Relaxed structures from a DFT study of an O vacancy near the interface of amorphous Al2O3 on amorphous SiO2

They can include metastable forms and reference structures, such as a clean host or a free molecule. Learned potentials proposed many of the starting structures, and made any amorphous part.

A periodic cell (Al52O147Si35, charge -1, net moment 1 μB), relaxed in HSE06:
234
Lattice="11 0 0 0 11 0 0 0 24.3453" pbc="T T T"
Al 2.161 9 0.026
O 4.16 2.367 0.093
Al 2.491 2.903 0.079
O 0.914 2.086 0.183
Si 7.057 7.507 0.284
O 3.989 9.139 0.271
Si 8.8 5.287 0.434
O 3.158 6.239 0.416
Al 5.84 4.855 0.607
O 2.131 10.694 0.658
Al 10.507 2.964 0.815
Al 0.432 0.483 0.891
O 7.541 4.497 1.118
O 9.692 1.466 1.242
O 5.993 6.604 1.169
Al 9.843 7.83 1.183
O 8.089 8.413 1.213
Al 3.68 10.466 1.54
O 1.865 8.219 1.591
O 4.915 0.718 1.68
O 9.5 6.133 1.662
O 2.661 3.165 1.851
Al 2.411 6.561 1.937
O 5.336 4.026 2.042
Al 4.315 2.581 2.095
O 10.895 3.579 2.418
O 10.56 8.567 2.547
O 0.497 0.015 2.648
Al 8.548 1.353 2.574
O 1.224 5.54 2.696
Al 7.444 9.233 2.79
Al 1.238 9.364 2.848
O 7.476 10.973 2.798
O 7.16 2.439 2.938
Al 5.401 6.928 2.887
O 5.863 8.572 2.868
Al 7.084 4.245 2.952
Al 10.314 5.201 2.978
Al 1.574 3.723 3.126
O 3.021 10.082 3.11
O 3.665 6.631 3.274
O 8.698 4.541 3.656
Al 6.177 1.204 3.822
O 6.293 5.718 3.837
O 4.504 2.081 3.851
O 8.485 8.49 4.004
Al 0.184 1.038 4.08
O 9.486 1.464 4.068
O 1.506 2.164 4.157
Al 10.278 7.989 4.266
O 2.728 4.173 4.428
O 10.326 6.243 4.394
O 1.041 8.602 4.447
Al 3.824 10.412 4.62
O 5.525 10.724 4.664
Al 3.19 5.776 4.818
Al 3.117 2.455 5.057
O 7.116 1.455 5.397
Al 9.162 5.089 5.378
O 3.572 8.909 5.546
O 0.217 10.941 5.521
O 2.982 0.6 5.623
Al 8.792 2.297 5.598
O 10.273 3.47 5.584
Al 7.87 8.206 5.633
Al 6.271 6.042 5.683
O 8.045 6.471 5.8
O 4.556 5.522 5.868
O 6.081 7.854 5.943
Al 1.926 8.381 5.911
O 2.118 6.636 6.089
O 10.025 8.408 6.127
Al 6.639 10.929 6.064
O 7.954 3.828 6.185
O 8.046 9.899 6.171
Al 9.728 10.41 6.478
Al 1.595 0.195 6.602
O 3.455 3.003 6.77
Al 4.786 8.691 6.775
O 9.379 1.165 6.864
O 10.106 5.56 6.959
Al 10.727 3.947 7.184
O 1.72 9.533 7.321
O 5.688 10.122 7.259
Al 4.478 4.451 7.393
Al 10.102 7.203 7.452
Al 7.018 4.261 7.608
O 1.198 1.448 7.745
O 1.37 4.239 7.669
Al 1.896 5.904 7.745
O 10.119 10.355 8.228
Al 2.385 2.861 8.302
Al 10.451 1.235 8.381
O 3.528 5.765 8.352
O 0.632 7.043 8.398
O 4.046 8.781 8.42
O 10.011 3.007 8.511
O 8.877 7.893 8.573
O 8.131 5.208 8.771
Al 2.468 9.373 8.972
Al 5.737 9.559 8.987
O 7.205 2.974 9.054
O 3.967 3.509 9.183
Al 7.658 6.808 9.279
Al 8.942 9.555 9.271
O 7.349 10.279 9.36
Al 8.775 3.704 9.552
O 6.211 7.833 9.567
O 5.078 0.075 9.698
Al 5.651 3.482 9.804
O 2.445 10.844 9.946
O 1.719 2.716 9.975
O 10.812 0.908 10.223
Al 3.643 5.22 10.157
O 1.712 5.413 10.23
Al 0.724 6.871 10.201
O 1.933 8.206 10.285
O 5.536 5.141 10.433
Al 6.671 0.613 10.495
Al 1.543 1.196 10.828
O 8.296 1.179 10.92
O 9.49 9.779 10.889
O 9.713 4.053 10.974
O 7.787 6.664 11.046
O 3.998 6.808 11.084
O 10.328 7.163 11.131
Al 4.026 10.8 11.083
Si 9.623 0.327 11.242
O 5.831 2.325 11.175
Al 5.852 6.845 11.173
Al 1.421 3.918 11.325
Si 2.96 7.937 11.593
O 3.224 4.08 11.755
O 3.712 9.281 11.849
O 5.81 10.856 11.919
O 3.058 0.935 12.052
Si 9.036 7.006 12.073
O 0.887 2.292 12.252
O 7.539 3.904 12.318
Si 9.114 4.227 12.466
Si 6.36 2.896 12.64
O 0.844 4.908 12.672
O 2.021 7.316 12.734
O 10.104 0.569 12.767
O 6.018 7.627 12.758
O 9.212 5.718 13.037
O 8.556 8.175 13.087
Si 3.643 3.955 13.327
Si 10.728 1.949 13.358
O 5.248 3.804 13.386
Si 6.058 0.161 13.484
O 6.794 1.617 13.547
O 9.689 3.151 13.494
Si 1.634 5.955 13.568
Si 3.206 1.03 13.685
Si 7.067 8.315 13.759
O 3.08 2.6 14.046
O 3.028 5.246 14.094
O 6.853 9.918 14.086
O 4.606 0.389 14.159
O 2.079 0.129 14.399
O 0.712 6.476 14.766
O 0.129 1.692 14.894
O 7.021 7.67 15.251
Si 1.073 0.59 15.579
Si 0.065 6.506 16.219
O 0.245 10.364 16.17
O 9.875 5.427 16.429
O 10.438 7.965 16.526
O 1.938 1.27 16.74
Si 6.898 7.798 16.85
O 1.232 6.182 17.27
O 5.463 7.218 17.326
Si 10.739 9.339 17.302
O 7.132 9.38 17.295
O 7.874 6.71 17.543
O 8.229 1.146 17.556
O 1.677 3.641 17.749
Si 8.915 5.504 17.736
O 8.277 3.994 17.89
O 3.192 8.127 17.894
Si 1.915 2.099 18.102
O 9.473 9.929 18.087
Si 8.002 10.56 18.059
Si 1.915 5.146 18.279
O 3.491 5.542 18.302
Si 4.254 6.987 18.341
Si 8.1 2.501 18.518
O 0.806 9.087 18.468
O 3.342 1.96 18.854
O 9.808 6.024 18.994
Si 2.312 8.953 18.952
O 0.824 1.411 19.114
O 6.603 2.3 19.131
O 2.961 10.404 19.083
O 7.322 10.784 19.523
O 1.172 5.224 19.72
O 9.149 2.415 19.774
Si 3.439 0.706 19.874
O 4.697 7.205 19.898
Si 6.433 1.015 20.12
O 4.94 0.497 20.304
Si 10.726 5.702 20.293
O 2.364 8.162 20.356
Si 0.869 1.273 20.75
O 2.425 0.978 21.125
Si 9.769 3.068 21.138
O 9.776 4.654 21.073
Si 3.674 7.578 21.118
O 0.333 2.679 21.302
O 10.909 0.181 21.423
O 0.055 6.792 21.404
O 6.827 1.514 21.572
O 4.324 8.779 21.986
O 3.34 6.335 22.056
O 9.953 8.93 22.078
O 8.979 2.572 22.443
Si 0.05 7.855 22.601
Si 10.062 10.438 22.602
O 8.577 0.031 22.776
Si 7.856 1.469 22.792
O 1.52 8.47 22.895
O 2.42 4.209 23.327
Si 5.005 9.327 23.317
O 5.287 10.872 23.274
Si 3.471 5.418 23.391
O 5.027 4.944 23.474
O 6.33 8.447 23.59
O 7.989 6.396 23.881
O 10.544 7.364 24.047
O 7.049 1.802 24.137
O 10.747 10.4 24.059
O 9.86 4.267 24.233
Al 5.437 1.212 24.32

A periodic cell (Al52O147Si35, charge -1, net moment 1 μB), relaxed in HSE06:
234
Lattice="11 0 0 0 11 0 0 0 24.3453" pbc="T T T"
Al 1.883 9.216 0.031
Al 5.396 1.091 0.062
Al 2.486 2.89 0.094
O 3.82 9.048 0.223
O 0.916 2.09 0.273
Si 7.022 7.531 0.277
O 4.147 2.268 0.425
Si 8.764 5.264 0.397
O 3.053 6.172 0.393
Al 5.876 4.923 0.631
O 2.229 10.828 0.817
Al 10.485 2.958 0.864
Al 0.512 0.537 1.129
O 7.539 4.462 1.139
O 5.991 6.637 1.206
Al 9.839 7.845 1.192
O 8.073 8.396 1.21
O 9.724 1.461 1.378
O 9.478 6.126 1.601
O 1.766 8.295 1.588
Al 3.714 10.252 1.6
O 5.136 0.295 1.676
O 2.59 3.544 1.746
Al 2.372 6.63 1.911
Al 4.164 2.953 2.147
O 5.356 4.197 2.129
O 10.885 3.639 2.428
O 10.486 8.62 2.579
Al 8.529 1.283 2.651
O 7.474 10.885 2.715
O 0.49 0.07 2.844
O 1.177 5.648 2.751
Al 7.428 9.149 2.822
Al 10.306 5.261 2.919
O 5.813 8.566 2.914
Al 1.196 9.409 2.949
O 7.069 2.334 2.963
Al 7.084 4.192 2.99
Al 5.419 6.897 2.953
Al 1.554 3.825 3.125
Al 5.926 0.919 3.212
O 3.662 6.639 3.247
O 3.052 9.975 3.186
O 4.396 2.01 3.613
O 8.722 4.474 3.64
O 6.369 5.722 3.935
O 1.594 2.19 3.979
O 8.397 8.402 4.054
O 9.322 1.299 4.187
Al 0.127 1.26 4.332
O 10.186 6.3 4.295
Al 10.212 8.036 4.306
O 2.816 4.188 4.365
O 0.993 8.575 4.501
O 5.563 10.894 4.65
Al 3.867 10.363 4.673
Al 3.201 5.808 4.807
Al 3.117 2.404 4.965
Al 9.104 5.185 5.285
O 2.969 0.574 5.585
O 10.662 2.78 5.563
O 3.597 8.854 5.576
O 0.214 10.93 5.59
Al 8.916 2.129 5.745
Al 6.288 6.068 5.802
Al 7.957 8.244 5.781
O 4.568 5.606 5.876
Al 1.922 8.331 5.933
O 8.067 6.433 6.021
O 6.137 7.861 5.993
Al 6.608 0.03 6.133
O 8.29 3.778 6.135
O 2.111 6.59 6.066
O 9.88 8.341 6.141
O 8.029 10.007 6.103
O 7.042 1.702 6.198
Al 1.618 0.133 6.619
O 10.359 5.336 6.585
Al 9.754 10.297 6.564
O 3.482 2.944 6.667
Al 4.796 8.627 6.827
O 9.394 1.031 7.026
Al 10.896 3.726 6.994
Al 6.852 3.297 7.067
O 5.638 10.117 7.234
Al 4.481 4.405 7.287
O 1.732 9.476 7.323
O 1.466 4.129 7.619
Al 9.797 6.74 7.572
Al 1.837 5.827 7.709
O 1.289 1.369 7.792
Al 2.481 2.777 8.261
O 3.505 5.712 8.293
O 0.479 6.85 8.349
O 10.222 10.261 8.299
Al 10.521 1.168 8.431
O 10.128 2.981 8.415
O 8.695 7.996 8.422
O 4.034 8.773 8.44
O 8.829 5.582 8.689
O 7.297 3.259 8.885
O 4.186 3.488 9.019
Al 2.454 9.347 8.98
Al 5.734 9.601 8.981
Al 7.548 6.8 9.127
Al 8.956 3.937 9.296
Al 8.932 9.535 9.265
O 7.355 10.341 9.323
O 6.172 7.939 9.614
O 5.072 0.093 9.711
Al 5.794 3.562 9.816
O 1.878 2.673 9.958
O 2.444 10.807 9.964
Al 3.67 5.24 10.092
Al 0.671 6.799 10.126
O 10.832 0.912 10.248
O 1.727 5.372 10.183
O 1.889 8.14 10.223
O 5.561 5.197 10.373
Al 6.683 0.577 10.523
Al 1.576 1.174 10.827
O 9.709 4.019 10.87
O 7.741 6.637 10.944
O 9.463 9.775 10.895
O 8.288 1.155 10.97
O 3.975 6.793 11.042
O 5.921 2.339 11.108
Al 5.842 6.908 11.117
O 10.302 7.181 11.053
Al 4.02 10.767 11.088
Si 9.626 0.315 11.254
Al 1.487 3.895 11.283
Si 2.916 7.904 11.544
O 3.29 4.074 11.695
O 3.668 9.244 11.816
O 5.782 10.85 11.932
Si 8.997 6.987 11.96
O 3.069 0.894 12.084
O 0.928 2.294 12.213
O 7.551 3.919 12.294
Si 9.134 4.215 12.36
Si 6.408 2.881 12.611
O 0.88 4.877 12.624
O 1.993 7.305 12.708
O 5.972 7.656 12.703
O 10.155 0.56 12.767
O 9.235 5.709 12.926
O 8.524 8.145 12.997
Si 10.761 1.964 13.318
O 5.277 3.773 13.348
Si 3.679 3.958 13.279
O 9.713 3.156 13.409
Si 6.072 0.151 13.49
O 6.824 1.601 13.522
Si 1.638 5.936 13.53
Si 3.234 1.038 13.711
Si 7.054 8.298 13.687
O 3.102 2.619 14.02
O 3.054 5.251 14.038
O 6.868 9.896 14.068
O 4.638 0.406 14.193
O 2.13 0.172 14.496
O 0.709 6.426 14.742
O 0.16 1.745 14.864
O 6.993 7.578 15.144
Si 1.052 0.637 15.605
O 0.205 10.389 16.127
Si 0.04 6.502 16.182
O 9.854 5.414 16.393
O 10.438 7.972 16.498
Si 6.88 7.772 16.73
O 1.8 1.298 16.856
O 7.188 9.361 17.058
O 1.198 6.22 17.256
O 5.429 7.297 17.268
Si 10.738 9.354 17.267
O 8.184 1.147 17.545
O 7.814 6.671 17.459
Si 8.86 5.476 17.675
O 1.737 3.704 17.828
O 8.196 3.973 17.859
Si 7.967 10.519 17.917
O 3.258 8.348 17.958
O 9.456 9.935 18.045
Si 1.926 2.157 18.19
Si 1.905 5.237 18.293
O 3.459 5.689 18.283
Si 4.253 7.116 18.328
O 0.818 9.159 18.439
Si 8.116 2.484 18.532
O 3.397 1.936 18.832
O 9.739 6.014 18.933
Si 2.285 9.03 19.046
O 0.875 1.585 19.311
O 7.124 10.592 19.293
O 6.743 2.22 19.376
O 2.834 10.47 19.467
O 9.285 2.489 19.673
O 1.143 5.349 19.728
O 4.72 7.236 19.889
Si 3.462 0.836 20.02
Si 6.506 0.807 20.157
Si 10.67 5.807 20.24
O 2.322 8.057 20.336
O 4.957 0.604 20.451
Si 0.945 1.413 20.936
Si 9.642 3.162 21.116
O 9.817 4.735 21.075
Si 3.661 7.536 21.1
O 2.542 1.374 21.264
O 10.849 7.005 21.28
O 0.318 0.093 21.611
O 7.195 0.72 21.585
O 0.088 2.605 21.584
O 3.36 6.281 22.038
O 4.288 8.749 21.953
O 8.467 2.878 22.179
O 9.867 9.128 22.267
Si 10.946 7.93 22.585
Si 7.904 1.492 22.788
Si 10.347 10.559 22.796
O 1.438 8.486 22.879
O 9.177 0.578 23.153
O 2.514 4.082 23.226
Si 4.866 9.305 23.324
O 5.057 10.871 23.27
Si 3.458 5.376 23.385
O 5.016 4.91 23.534
O 6.252 8.503 23.643
O 7.894 6.36 23.87
O 6.949 1.749 24.046
O 10.452 7.353 24.009
O 9.796 4.193 24.21
O 0.063 10.283 24.26

A periodic cell (Al52O147Si35, charge -2), relaxed in HSE06:
234
Lattice="11 0 0 0 11 0 0 0 24.3453" pbc="T T T"
Al 5.372 1.092 0.058
Al 2.455 2.91 0.102
Al 2.094 8.963 0.064
Si 7.081 7.523 0.217
O 3.943 9.003 0.233
O 0.929 2.062 0.279
O 4.052 2.185 0.4
Si 8.843 5.28 0.388
O 3.047 6.196 0.398
Al 5.928 4.903 0.576
O 2.155 10.636 0.749
Al 10.522 2.968 0.889
Al 0.468 0.478 1.04
O 7.603 4.456 1.065
O 5.998 6.645 1.075
Al 9.855 7.854 1.21
O 8.096 8.395 1.184
O 9.674 1.5 1.309
O 9.517 6.134 1.621
Al 3.713 10.253 1.581
O 5.124 0.297 1.662
O 1.85 8.213 1.659
O 2.603 3.577 1.751
O 5.39 4.078 1.986
Al 2.439 6.558 1.998
Al 4.159 2.913 2.121
O 10.941 3.625 2.45
Al 8.532 1.299 2.62
O 10.517 8.668 2.562
O 7.477 10.896 2.67
O 0.509 0.113 2.789
O 1.201 5.634 2.83
O 5.814 8.575 2.837
Al 7.425 9.162 2.78
Al 7.131 4.198 2.934
Al 5.517 6.879 2.894
Al 1.216 9.434 2.926
O 7.085 2.334 2.958
Al 10.319 5.239 2.956
Al 5.948 0.926 3.194
Al 1.608 3.849 3.174
O 3.047 10.03 3.163
O 3.764 6.595 3.272
O 4.4 1.982 3.596
O 8.784 4.399 3.649
O 6.499 5.69 3.634
O 1.629 2.225 4.016
O 8.391 8.444 4.026
O 9.335 1.308 4.154
Al 0.138 1.298 4.311
O 10.114 6.348 4.272
Al 10.215 8.079 4.295
O 2.944 4.193 4.386
O 1.016 8.583 4.481
Al 3.877 10.412 4.641
O 5.584 10.896 4.629
Al 3.46 5.777 4.879
Al 3.156 2.41 4.983
Al 9.017 5.227 5.268
O 10.662 2.79 5.545
O 3.618 8.903 5.537
O 2.987 0.591 5.588
O 0.23 10.955 5.559
Al 8.914 2.162 5.708
Al 7.947 8.279 5.748
Al 1.964 8.317 5.895
O 4.799 5.573 5.997
Al 6.609 0.062 6.127
O 8.086 6.498 6.112
O 2.254 6.586 6.053
O 6.154 7.953 6.128
O 9.881 8.421 6.096
O 8.015 10.038 6.096
O 7.055 1.724 6.163
O 8.28 3.804 6.177
O 10.346 5.355 6.537
Al 9.753 10.316 6.532
Al 1.623 0.132 6.6
O 3.48 2.926 6.699
Al 6.354 6.251 6.755
Al 4.782 8.769 6.822
O 9.4 1.054 6.992
Al 10.867 3.751 6.97
Al 6.875 3.254 7.133
O 1.749 9.467 7.296
O 5.593 10.251 7.261
Al 4.509 4.314 7.358
O 1.448 4.13 7.599
Al 9.761 6.713 7.576
Al 1.864 5.822 7.67
O 1.293 1.35 7.796
Al 2.444 2.776 8.275
O 3.5 5.67 8.319
O 0.498 6.843 8.308
O 10.209 10.279 8.278
Al 10.515 1.17 8.411
O 10.148 2.982 8.411
O 8.7 7.99 8.44
O 4.04 8.799 8.437
O 8.904 5.58 8.752
O 7.356 3.231 8.95
Al 2.444 9.344 8.968
Al 5.739 9.631 9.002
O 4.143 3.459 9.085
Al 7.475 6.782 9.088
Al 8.918 9.539 9.241
Al 9.001 3.936 9.328
O 7.359 10.396 9.297
O 5.059 0.109 9.736
O 6.17 8.039 9.748
Al 5.803 3.567 9.802
O 1.826 2.67 9.967
O 2.427 10.794 9.974
Al 3.658 5.213 10.118
Al 0.652 6.789 10.089
O 10.81 0.904 10.247
O 1.702 5.366 10.213
O 1.883 8.129 10.21
O 5.542 5.182 10.411
Al 6.673 0.594 10.531
Al 1.553 1.163 10.827
O 9.764 3.978 10.908
O 7.723 6.609 10.944
O 9.447 9.762 10.878
O 8.273 1.145 11.022
O 5.917 2.341 11.111
O 3.963 6.78 11.067
O 10.303 7.166 11.054
Al 4.007 10.753 11.098
Al 5.839 6.918 11.154
Si 9.612 0.296 11.253
Al 1.441 3.888 11.29
Si 2.897 7.891 11.542
O 3.253 4.055 11.712
O 3.642 9.235 11.834
Si 8.983 6.97 11.941
O 5.777 10.842 11.943
O 3.068 0.893 12.087
O 0.916 2.267 12.233
O 7.564 3.905 12.3
Si 9.147 4.199 12.379
Si 6.403 2.884 12.607
O 0.862 4.846 12.662
O 1.973 7.294 12.71
O 10.149 0.526 12.77
O 5.974 7.615 12.78
O 9.232 5.701 12.925
O 8.524 8.129 12.996
Si 10.742 1.932 13.325
O 5.269 3.778 13.342
Si 3.667 3.948 13.284
O 9.705 3.135 13.439
Si 6.069 0.151 13.494
O 6.803 1.609 13.535
Si 1.63 5.923 13.531
Si 3.234 1.029 13.71
Si 7.072 8.299 13.716
O 3.107 2.607 14.038
O 3.047 5.243 14.049
O 6.88 9.905 14.077
O 4.632 0.389 14.203
O 2.125 0.154 14.486
O 0.706 6.418 14.748
O 0.127 1.695 14.875
O 7.058 7.654 15.218
Si 1.051 0.608 15.598
Si 0.022 6.502 16.174
O 0.245 10.347 16.152
O 9.842 5.415 16.415
O 10.377 7.962 16.453
O 1.8 1.297 16.832
Si 6.893 7.808 16.802
O 7.14 9.391 17.237
O 1.178 6.249 17.263
O 5.437 7.278 17.278
Si 10.718 9.311 17.259
O 7.826 6.702 17.53
O 8.221 1.16 17.568
Si 8.881 5.509 17.718
O 1.687 3.715 17.753
O 8.24 4 17.908
O 3.248 8.304 17.944
Si 8 10.556 18.022
O 9.473 9.934 18.057
Si 1.869 2.177 18.153
Si 1.886 5.229 18.265
O 3.449 5.658 18.259
Si 4.249 7.081 18.321
O 0.763 8.991 18.432
Si 8.075 2.505 18.539
O 3.324 1.973 18.833
O 9.782 6.064 18.955
Si 2.244 8.975 19.007
O 6.589 2.27 19.173
O 0.795 1.616 19.256
O 2.682 10.478 19.302
O 7.301 10.735 19.48
O 1.151 5.298 19.716
O 9.124 2.446 19.795
Si 3.379 0.777 19.923
O 4.711 7.199 19.883
Si 6.396 0.937 20.096
O 4.89 0.423 20.195
Si 10.696 5.782 20.263
O 2.341 8.077 20.344
Si 0.876 1.395 20.881
O 9.763 4.729 21.041
Si 3.671 7.532 21.102
O 2.472 1.244 21.204
Si 9.639 3.157 21.175
O 10.965 6.904 21.359
O 0.104 0.144 21.521
O 0.14 2.665 21.531
O 6.754 1.305 21.587
O 4.318 8.74 21.949
O 3.351 6.294 22.052
O 9.899 9.03 22.168
O 8.619 2.86 22.376
Si 0 7.915 22.606
Si 10.154 10.524 22.696
O 8.76 0.298 22.829
Si 7.768 1.555 22.793
O 1.484 8.5 22.889
O 2.494 4.103 23.235
Si 4.954 9.291 23.299
O 5.107 10.858 23.252
Si 3.458 5.379 23.398
O 5.01 4.893 23.502
O 6.354 8.507 23.549
O 8.001 6.377 23.829
O 10.532 7.386 24.05
O 6.921 1.79 24.129
O 9.931 4.252 24.229
O 10.788 10.408 24.172

A periodic cell (Al52O147Si35, charge -2), relaxed in HSE06:
234
Lattice="11 0 0 0 11 0 0 0 24.3453" pbc="T T T"
Al 2.2 9.003 0.04
O 0.867 2.074 0.166
O 4.003 9.287 0.23
Si 7.08 7.501 0.332
O 3.229 6.383 0.409
Si 8.838 5.299 0.464
Al 5.893 4.848 0.624
O 2.059 10.675 0.714
Al 10.508 2.979 0.815
Al 0.398 0.488 0.917
O 7.595 4.488 1.158
O 6.052 6.568 1.221
Al 9.897 7.844 1.192
O 8.158 8.441 1.177
O 9.656 1.512 1.269
O 4.779 0.957 1.515
Al 3.656 10.585 1.525
O 1.942 8.25 1.623
O 2.756 3.066 1.745
O 9.556 6.145 1.683
O 5.364 3.966 2.005
Al 2.493 6.606 1.954
Al 4.355 2.588 2.281
O 10.965 3.594 2.402
O 10.648 8.571 2.543
Al 8.555 1.397 2.62
O 5.902 8.665 2.613
O 0.488 0.043 2.683
O 1.324 5.535 2.686
Al 7.493 9.284 2.738
O 7.483 0.023 2.823
Al 1.305 9.412 2.859
O 7.179 2.474 3.05
Al 1.667 3.699 3.04
Al 7.141 4.269 2.975
Al 10.386 5.209 2.992
Al 5.48 7.032 2.951
O 3.092 10.145 3.132
O 3.736 6.672 3.289
O 8.765 4.552 3.657
O 6.327 5.702 3.803
Al 6.237 1.227 3.945
O 8.554 8.493 3.921
O 4.567 2.075 3.958
Al 0.198 1.06 4.114
O 9.498 1.489 4.104
O 1.541 2.176 4.145
O 2.843 4.137 4.332
Al 10.354 8.007 4.267
O 10.378 6.254 4.404
O 1.118 8.631 4.462
Al 3.877 10.324 4.707
O 5.558 10.726 4.666
Al 3.226 5.758 4.781
Al 3.126 2.427 5.086
O 6.072 7.947 5.307
Al 9.173 5.097 5.383
O 7.129 1.424 5.51
Al 7.869 8.2 5.516
O 0.227 10.954 5.538
O 2.998 0.569 5.645
Al 8.795 2.292 5.642
O 10.263 3.465 5.625
Al 6.244 6.17 5.623
O 3.657 8.828 5.635
O 4.597 5.493 5.829
O 8.016 6.458 5.798
Al 2.002 8.352 5.933
O 2.128 6.582 6.053
O 10.058 8.397 6.113
O 8.085 9.872 6.108
Al 6.645 10.848 6.092
O 7.923 3.844 6.167
Al 9.746 10.383 6.488
Al 1.607 0.166 6.626
O 3.439 3.026 6.768
Al 4.997 8.351 6.814
O 9.39 1.151 6.884
O 10.088 5.569 6.969
Al 10.697 3.955 7.221
O 5.724 9.955 7.224
O 1.705 9.508 7.326
Al 4.48 4.475 7.382
Al 10.07 7.219 7.47
Al 6.998 4.172 7.619
O 1.346 4.225 7.688
Al 1.875 5.891 7.714
O 1.199 1.438 7.76
O 10.107 10.335 8.244
Al 2.384 2.857 8.307
O 3.497 5.743 8.34
Al 10.439 1.224 8.394
O 0.629 7.029 8.385
O 9.961 3.008 8.527
O 4.028 8.784 8.472
O 8.835 7.888 8.575
O 8.045 5.206 8.712
Al 2.467 9.354 8.975
Al 5.675 9.551 8.979
O 7.138 2.968 9.08
Al 7.394 6.864 9.051
O 3.999 3.499 9.16
Al 8.892 9.539 9.269
O 7.324 10.325 9.314
Al 8.722 3.751 9.546
O 5.053 0.109 9.688
O 6.153 7.983 9.802
Al 5.619 3.475 9.899
O 1.734 2.711 9.985
O 2.414 10.83 9.956
O 10.789 0.918 10.23
Al 3.634 5.25 10.153
O 1.71 5.404 10.248
Al 0.711 6.861 10.188
O 1.907 8.195 10.306
O 5.507 5.152 10.432
Al 6.655 0.591 10.481
Al 1.526 1.185 10.826
O 8.26 1.189 10.938
O 7.746 6.615 10.944
O 9.447 9.791 10.887
O 9.65 4.048 10.974
O 3.975 6.795 11.121
O 10.308 7.152 11.096
Al 4.003 10.783 11.07
Si 9.589 0.334 11.24
O 5.798 2.316 11.238
Al 5.859 6.861 11.214
Al 1.438 3.912 11.338
Si 2.94 7.934 11.607
O 3.234 4.06 11.772
O 3.679 9.284 11.879
O 5.798 10.832 11.912
Si 8.97 6.987 11.971
O 3.039 0.92 12.055
O 0.875 2.291 12.25
O 7.504 3.884 12.383
Si 9.076 4.234 12.47
Si 6.34 2.862 12.701
O 0.84 4.899 12.679
O 10.079 0.581 12.765
O 2.011 7.317 12.765
O 5.992 7.531 12.847
O 9.171 5.737 12.996
O 8.514 8.164 13.007
Si 10.71 1.959 13.351
Si 3.628 3.933 13.351
Si 6.035 0.117 13.48
O 9.689 3.174 13.498
O 5.228 3.765 13.455
O 6.778 1.57 13.585
Si 1.625 5.949 13.574
Si 3.185 1.006 13.684
Si 7.071 8.272 13.766
O 3.052 2.575 14.057
O 3.01 5.225 14.114
O 6.816 9.87 14.095
O 4.582 0.357 14.155
O 2.057 0.115 14.416
O 0.707 6.463 14.782
O 0.109 1.692 14.889
O 7.103 7.651 15.276
Si 1.05 0.598 15.584
Si 0.073 6.504 16.235
O 0.218 10.383 16.198
O 9.874 5.436 16.442
O 10.46 7.967 16.555
O 1.909 1.291 16.745
Si 6.924 7.79 16.865
O 1.238 6.169 17.287
O 5.478 7.209 17.321
Si 10.748 9.343 17.332
O 7.147 9.376 17.304
O 8.273 1.135 17.576
O 7.887 6.713 17.596
O 1.626 3.637 17.806
Si 8.926 5.5 17.755
O 8.279 3.992 17.879
O 3.192 8.084 17.887
Si 1.863 2.086 18.127
O 9.479 9.905 18.136
Si 8.013 10.553 18.077
Si 1.922 5.143 18.304
O 3.507 5.514 18.299
Si 4.271 6.962 18.338
Si 8.107 2.503 18.517
O 0.833 9.102 18.484
O 3.283 1.958 18.893
Si 2.346 8.943 18.946
O 9.829 5.993 19.014
O 3.035 10.383 19.019
O 0.767 1.358 19.107
O 6.589 2.292 19.072
O 7.293 10.787 19.519
O 9.137 2.46 19.789
O 1.212 5.269 19.758
Si 3.416 0.678 19.878
O 4.717 7.193 19.893
Si 6.413 1.035 20.097
O 4.92 0.535 20.327
Si 10.756 5.727 20.321
O 2.405 8.18 20.364
Si 0.812 1.212 20.748
O 2.354 0.845 21.098
O 9.842 4.669 21.125
Si 3.714 7.59 21.129
Si 9.784 3.082 21.16
O 0.341 2.649 21.29
O 10.806 0.179 21.445
O 0.049 6.872 21.384
O 6.851 1.588 21.508
O 4.359 8.806 21.979
O 3.393 6.348 22.073
O 9.88 8.943 22.152
O 8.98 2.596 22.458
Si 0.04 7.901 22.619
Si 9.972 10.462 22.658
O 8.504 0.093 22.843
Si 7.798 1.543 22.794
O 1.503 8.542 22.902
Si 5.074 9.336 23.31
O 5.563 10.819 23.255
Si 3.466 5.456 23.442
O 2.321 4.342 23.452
O 4.987 4.877 23.542
O 6.303 8.335 23.591
O 3.841 2.058 23.706
O 8.012 6.388 23.915
O 6.903 1.986 24.05
Al 5.291 1.299 24.088
O 10.592 7.351 24.059
O 10.662 10.418 24.108
O 9.886 4.287 24.233
Al 2.461 2.841 24.284
